Relaxed structures from a DFT study of TiZn2 (P63/mmc)

They can include metastable forms and reference structures, such as a clean host or a free molecule. Learned potentials proposed many of the starting structures, and made any amorphous part.

A crystal (TiZn2), relaxed in rev-vdW-DF2:
{"group": "P6_3/mmc", "cell": {"a": 5.035, "c": 8.092}, "sites": [["Ti", "4f", "1/3", "2/3", 0.0671], ["Zn", "2a", 0, 0, 0], ["Zn", "6h", 0.1724, 0.3447, 0.75]]}

A crystal (TiZn2, net moment 4.6 μB), relaxed in rev-vdW-DF2:
{"group": "P6_3/mmc", "cell": {"a": 5.048, "c": 8.085}, "sites": [["Ti", "4f", "1/3", "2/3", 0.0681], ["Zn", "2a", 0, 0, 0], ["Zn", "6h", 0.1721, 0.3443, 0.75]]}
